Relaxed structures from a DFT study of gaseous RuO3; name: ruthenium trioxide

They can include metastable forms and fragments. An ion may have rearranged or come apart. Learned potentials proposed many of the starting structures.

The cation of RuO3 (3 O and 1 Ru atoms, charge +1, doublet), relaxed in ωB97X-D3(BJ):
4
pbc="F F F"
Ru 0.098 0.006 -0.281
O 0.313 -1.547 0.184
O -1.468 0.462 -0.397
O 1.057 1.079 0.495

The anion of RuO3 (3 O and 1 Ru atoms, charge -1, doublet), relaxed in ωB97X-D3(BJ):
4
pbc="F F F"
Ru -0.047 0.02 -0.026
O -0.061 -0.947 1.391
O 1.543 0.306 -0.604
O -1.435 0.62 -0.761
